Relaxed crystal structures

Zn2(AsO4)(OH) (P-1), relaxed in PBE:
{"group": "P-1", "cell": {"a": 5.683, "b": 5.906, "c": 6.909, "alpha": 76.23, "beta": 77.2, "gamma": 88.38}, "sites": [["Zn", "2i", 0.0267, 0.2345, 0.3129], ["Zn", "2i", 0.3945, 0.7492, 1.0015], ["H", "2i", 0.4414, 0.3968, 0.3051], ["As", "2i", 0.1626, 0.253, 0.7769], ["O", "2i", 0.0477, 0.7537, 0.999], ["O", "2i", 0.0518, 0.1101, 0.6253], ["O", "2i", 0.2311, 0.5354, 0.647], ["O", "2i", 0.3587, 0.3841, 0.1971], ["O", "2i", 0.4196, 0.1195, 0.8346]]}

Rb2NaCoH6 (Fm-3m), relaxed in PBE:
{"group": "Fm-3m", "cell": {"a": 8.206}, "sites": [["Rb", "8c", 0.25, 0.25, 0.25], ["Na", "4b", 0.5, 0.5, 0.5], ["Co", "4a", 0, 0, 0], ["H", "24e", 0.1935, 0, 0]]}

KSrCoH6 (F-43m), relaxed in PBE:
{"group": "F-43m", "cell": {"a": 7.598}, "sites": [["K", "4c", 0.25, 0.25, 0.25], ["Sr", "4d", 0.75, 0.75, 0.75], ["Co", "4a", 0, 0, 0], ["H", "24f", 0.2047, 0, 0]]}

Rb2CaFeH6 (Fm-3m), relaxed in PBE:
{"group": "Fm-3m", "cell": {"a": 8.121}, "sites": [["Rb", "8c", 0.25, 0.25, 0.25], ["Ca", "4b", 0.5, 0.5, 0.5], ["Fe", "4a", 0, 0, 0], ["H", "24e", 0.208, 0, 0]]}

KSrCoH6 (F-43m), relaxed in PBE:
{"group": "F-43m", "cell": {"a": 7.879}, "sites": [["K", "4c", 0.25, 0.25, 0.25], ["Sr", "4b", 0.5, 0.5, 0.5], ["Co", "4a", 0, 0, 0], ["H", "24f", 0.1973, 0, 0]]}

K2LiCoH6 (P-3m1), relaxed in PBE:
{"group": "P-3m1", "cell": {"a": 5.66, "c": 4.753}, "sites": [["K", "2d", "1/3", "2/3", 0.7848], ["Li", "1b", 0, 0, 0.5], ["Co", "1a", 0, 0, 0], ["H", "6i", 0.1302, 0.8698, 0.1907]]}

KMgCoH6 (C2/m), relaxed in PBE:
{"group": "C2/m", "cell": {"a": 7.171, "b": 7.359, "c": 4.779, "beta": 100.04}, "sites": [["K", "2a", 0, 0, 0], ["Mg", "2d", 0, 0.5, 0.5], ["Co", "2b", 0, 0.5, 0], ["H", "4i", 0.3174, 0, 0.771], ["H", "8j", 0.0948, 0.3487, 0.8481]]}

KNaNiH6 (F-43m), relaxed in PBE:
{"group": "F-43m", "cell": {"a": 7.648}, "sites": [["K", "4c", 0.25, 0.25, 0.25], ["Na", "4d", 0.75, 0.75, 0.75], ["Ni", "4a", 0, 0, 0], ["H", "24f", 0.1974, 0, 0]]}

CsLi2CoH6 (Cmmm), relaxed in PBE:
{"group": "Cmmm", "cell": {"a": 7.693, "b": 5.725, "c": 5.913}, "sites": [["Co", "2a", 0, 0, 0], ["Li", "4e", 0.25, 0.25, 0], ["Cs", "2c", 0.5, 0, 0.5], ["H", "4i", 0, 0.2709, 0], ["H", "8o", 0.1421, 0, 0.1883]]}

KSrCoH6 (P63mc), relaxed in PBE:
{"group": "P6_3mc", "cell": {"a": 5.306, "c": 8.666}, "sites": [["Co", "2b", "1/3", "2/3", 0], ["Sr", "2b", "1/3", "2/3", 0.3826], ["K", "2a", 0, 0, 0.1488], ["H", "6c", 0.4698, 0.5302, 0.1041], ["H", "6c", 0.1932, 0.8068, 0.8975]]}

RbSrCoH6 (P63mc), relaxed in PBE:
{"group": "P6_3mc", "cell": {"a": 5.419, "c": 8.806}, "sites": [["Co", "2b", "1/3", "2/3", 0], ["Sr", "2b", "1/3", "2/3", 0.3859], ["Rb", "2a", 0, 0, 0.157], ["H", "6c", 0.4675, 0.5325, 0.1023], ["H", "6c", 0.1964, 0.8036, 0.8993]]}
